Relaxed surfaces of Y3Mn2Co4 (I41/amd)

Miller indices refer to the conventional cell with roughly a = 5.2 Å, c = 22.1 Å. A slab's termination, or an adsorbate's site, needn't be the most stable one. Unless it was free, the lattice is the bulk crystal's, which may come from another functional.

A (103) slab with N added as an adsorbate (32 Co, 16 Mn, 1 N and 24 Y atoms, net moment 84.8 μB), relaxed in RPBE with the first 45 atoms held:
73
Lattice="10.547 0 0 -2.6368 13.4387 0 0 0 23.8773" pbc="T T F"
Mn 3.961 12.434 6.546
Y 6.588 2.006 6.808
Co 3.916 3.312 6.805
Co 9.272 3.302 6.827
Y 1.326 1.688 6.886
Y 1.378 10.522 6.888
Y 6.535 10.501 6.888
Y 9.249 6.534 7.003
Y 3.942 6.723 7.032
Mn 3.957 10.69 8.445
Mn -1.318 10.796 8.418
Co 3.935 1.778 8.523
Co 9.249 1.765 8.547
Co -0.013 13.034 8.535
Co 2.554 13.039 8.484
Co 5.361 13.033 8.488
Co 7.925 13.029 8.536
Mn 0.018 4.158 8.621
Mn 2.606 4.181 8.585
Mn 5.291 4.204 8.561
Mn 7.904 4.177 8.596
Co 0.004 8.547 8.606
Co 7.912 8.543 8.606
Co 1.296 6.425 8.679
Co 6.615 6.429 8.664
Co 2.556 8.546 8.664
Co 5.351 8.543 8.664
Y 1.308 1.837 10.111
Y 6.602 1.81 10.052
Y 1.307 10.809 10.058
Y 6.604 10.808 10.059
Y 3.955 6.32 10.215
Y 9.228 6.337 10.223
Co 3.963 0.34 10.621
Co 9.22 0.34 10.638
Co 6.601 4.809 10.739
Mn -1.318 9.32 10.678
Mn 3.955 9.268 10.699
Co 1.31 4.809 10.756
Y -1.318 12.267 11.162
Y 3.956 12.251 11.154
Y 3.966 3.312 11.267
Y 9.218 3.339 11.325
Y 1.33 7.778 11.319
Y 6.58 7.779 11.319
Co 0.017 10.046 12.606
Co 6.582 12.193 12.641
Co 1.32 12.272 12.617
Co 2.63 10.031 12.661
Co 7.869 10.1 12.723
Mn -0.007 0.972 12.843
Mn 2.671 1.026 12.792
Mn 5.25 1.033 12.772
Mn 7.911 0.982 12.824
Co 6.586 3.412 12.835
Co 2.686 5.549 12.826
Co 5.255 5.574 12.84
Co 5.275 10.09 12.763
Co 1.337 3.387 12.852
Co 0.083 5.55 12.881
Co 7.853 5.585 12.905
Mn -1.328 7.915 12.906
Mn 3.962 7.834 12.974
N 1.301 10.813 13.985
Y -0.845 11.878 14.384
Y 3.433 11.927 14.4
Y 3.957 3.462 14.504
Y 6.695 8.22 14.492
Y 1.225 8.498 14.521
Co 1.395 1.87 14.587
Co 6.519 1.889 14.567
Y 9.237 3.219 14.565
Mn 9.281 6.246 14.848

A (103) slab with N added as an adsorbate (32 Co, 16 Mn, 1 N and 24 Y atoms, net moment 84 μB), relaxed in RPBE with the first 45 atoms held:
73
Lattice="10.547 0 0 -2.6368 13.4387 0 0 0 23.8773" pbc="T T F"
Mn 3.961 12.434 6.546
Y 6.588 2.006 6.808
Co 3.916 3.312 6.805
Co 9.272 3.302 6.827
Y 1.326 1.688 6.886
Y 1.378 10.522 6.888
Y 6.535 10.501 6.888
Y 9.249 6.534 7.003
Y 3.942 6.723 7.032
Mn 3.957 10.69 8.445
Mn -1.318 10.796 8.418
Co 3.935 1.778 8.523
Co 9.249 1.765 8.547
Co -0.013 13.034 8.535
Co 2.554 13.039 8.484
Co 5.361 13.033 8.488
Co 7.925 13.029 8.536
Mn 0.018 4.158 8.621
Mn 2.606 4.181 8.585
Mn 5.291 4.204 8.561
Mn 7.904 4.177 8.596
Co 0.004 8.547 8.606
Co 7.912 8.543 8.606
Co 1.296 6.425 8.679
Co 6.615 6.429 8.664
Co 2.556 8.546 8.664
Co 5.351 8.543 8.664
Y 1.308 1.837 10.111
Y 6.602 1.81 10.052
Y 1.307 10.809 10.058
Y 6.604 10.808 10.059
Y 3.955 6.32 10.215
Y 9.228 6.337 10.223
Co 3.963 0.34 10.621
Co 9.22 0.34 10.638
Co 6.601 4.809 10.739
Mn -1.318 9.32 10.678
Mn 3.955 9.268 10.699
Co 1.31 4.809 10.756
Y -1.318 12.267 11.162
Y 3.956 12.251 11.154
Y 3.966 3.312 11.267
Y 9.218 3.339 11.325
Y 1.33 7.778 11.319
Y 6.58 7.779 11.319
Co 0.105 10.046 12.7
Co 7.806 10.043 12.702
Co 1.356 12.16 12.702
Co 6.556 12.161 12.704
Mn -0.014 0.95 12.837
Mn 2.664 0.963 12.807
Mn 5.263 0.992 12.75
Mn 7.91 0.986 12.795
Co 1.318 3.388 12.841
Co 6.59 3.399 12.816
Co 2.548 5.579 12.796
Co 5.365 5.579 12.793
Co 2.67 10.038 12.783
Co 5.238 10.037 12.785
Co 0.039 5.552 12.876
Co 7.871 5.557 12.875
Mn -1.319 7.938 12.937
Mn 3.953 7.745 12.997
N 3.959 6.1 13.949
Y -1.313 11.791 14.336
Y 3.939 12.078 14.379
Y 3.946 3.825 14.503
Y 1.248 8.138 14.48
Y 6.658 8.113 14.478
Co 1.357 1.893 14.578
Co 6.536 1.891 14.551
Y 9.223 3.17 14.56
Mn 9.23 6.199 14.84

A (103) slab with N added as an adsorbate (32 Co, 16 Mn, 1 N and 24 Y atoms, net moment 84.2 μB), relaxed in RPBE with the first 45 atoms held:
73
Lattice="10.547 0 0 -2.6368 13.4387 0 0 0 23.8773" pbc="T T F"
Mn 3.961 12.434 6.546
Y 6.588 2.006 6.808
Co 3.916 3.312 6.805
Co 9.272 3.302 6.827
Y 1.326 1.688 6.886
Y 1.378 10.522 6.888
Y 6.535 10.501 6.888
Y 9.249 6.534 7.003
Y 3.942 6.723 7.032
Mn 3.957 10.69 8.445
Mn -1.318 10.796 8.418
Co 3.935 1.778 8.523
Co 9.249 1.765 8.547
Co -0.013 13.034 8.535
Co 2.554 13.039 8.484
Co 5.361 13.033 8.488
Co 7.925 13.029 8.536
Mn 0.018 4.158 8.621
Mn 2.606 4.181 8.585
Mn 5.291 4.204 8.561
Mn 7.904 4.177 8.596
Co 0.004 8.547 8.606
Co 7.912 8.543 8.606
Co 1.296 6.425 8.679
Co 6.615 6.429 8.664
Co 2.556 8.546 8.664
Co 5.351 8.543 8.664
Y 1.308 1.837 10.111
Y 6.602 1.81 10.052
Y 1.307 10.809 10.058
Y 6.604 10.808 10.059
Y 3.955 6.32 10.215
Y 9.228 6.337 10.223
Co 3.963 0.34 10.621
Co 9.22 0.34 10.638
Co 6.601 4.809 10.739
Mn -1.318 9.32 10.678
Mn 3.955 9.268 10.699
Co 1.31 4.809 10.756
Y -1.318 12.267 11.162
Y 3.956 12.251 11.154
Y 3.966 3.312 11.267
Y 9.218 3.339 11.325
Y 1.33 7.778 11.319
Y 6.58 7.779 11.319
Co 7.786 10.04 12.689
Co 0.093 10.066 12.662
Co 2.607 10.057 12.684
Co 1.33 12.181 12.66
Co 6.564 12.152 12.7
Mn -0.021 0.944 12.824
Mn 2.659 0.98 12.8
Mn 5.249 0.977 12.789
Mn 7.916 0.954 12.816
Co 6.577 3.418 12.834
Co 2.671 5.603 12.848
Co 5.256 5.597 12.84
Co 5.262 9.991 12.826
Co 1.341 3.388 12.85
Co 0.093 5.556 12.883
Co 7.865 5.576 12.918
Mn 3.976 7.8 12.979
Mn -1.298 7.966 12.975
N 3.795 9.411 14.04
Y -1.299 11.745 14.329
Y 3.905 11.779 14.409
Y 3.944 3.503 14.486
Y 6.598 7.986 14.483
Y 1.509 8.297 14.497
Co 1.351 1.869 14.573
Co 6.543 1.905 14.556
Y 9.229 3.196 14.564
Mn 9.316 6.222 14.859

A (103) slab (32 Co, 16 Mn and 24 Y atoms, net moment 85.6 μB), relaxed in RPBE with the first 45 atoms held:
72
Lattice="10.547 0 0 -2.6368 13.4387 0 0 0 23.8773" pbc="T T F"
Mn 3.961 12.434 6.546
Y 6.588 2.006 6.808
Co 3.916 3.312 6.805
Co 9.272 3.302 6.827
Y 1.326 1.688 6.886
Y 1.378 10.522 6.888
Y 6.535 10.501 6.888
Y 9.249 6.534 7.003
Y 3.942 6.723 7.032
Mn 3.957 10.69 8.445
Mn -1.318 10.796 8.418
Co 3.935 1.778 8.523
Co 9.249 1.765 8.547
Co -0.013 13.034 8.535
Co 2.554 13.039 8.484
Co 5.361 13.033 8.488
Co 7.925 13.029 8.536
Mn 0.018 4.158 8.621
Mn 2.606 4.181 8.585
Mn 5.291 4.204 8.561
Mn 7.904 4.177 8.596
Co 0.004 8.547 8.606
Co 7.912 8.543 8.606
Co 1.296 6.425 8.679
Co 6.615 6.429 8.664
Co 2.556 8.546 8.664
Co 5.351 8.543 8.664
Y 1.308 1.837 10.111
Y 6.602 1.81 10.052
Y 1.307 10.809 10.058
Y 6.604 10.808 10.059
Y 3.955 6.32 10.215
Y 9.228 6.337 10.223
Co 3.963 0.34 10.621
Co 9.22 0.34 10.638
Co 6.601 4.809 10.739
Mn -1.318 9.32 10.678
Mn 3.955 9.268 10.699
Co 1.31 4.809 10.756
Y -1.318 12.267 11.162
Y 3.956 12.251 11.154
Y 3.966 3.312 11.267
Y 9.218 3.339 11.325
Y 1.33 7.778 11.319
Y 6.58 7.779 11.319
Co 0.078 10.036 12.719
Co 7.83 10.037 12.71
Co 1.339 12.154 12.693
Co 6.573 12.159 12.712
Mn -0.014 0.953 12.816
Mn 2.67 0.963 12.791
Mn 5.255 0.982 12.758
Mn 7.917 0.976 12.781
Co 6.567 3.383 12.828
Co 2.649 5.556 12.844
Co 5.256 5.559 12.841
Co 2.635 10.039 12.778
Co 5.269 10.046 12.77
Co 1.343 3.372 12.851
Co 0.087 5.549 12.895
Co 7.815 5.555 12.887
Mn -1.318 7.892 12.93
Mn 3.955 7.791 12.965
Y -1.331 11.846 14.343
Y 3.929 12.044 14.374
Y 3.951 3.477 14.491
Y 1.248 8.056 14.494
Y 6.661 8.104 14.489
Co 1.362 1.845 14.573
Co 6.552 1.853 14.551
Y 9.234 3.149 14.569
Mn 9.213 6.153 14.83
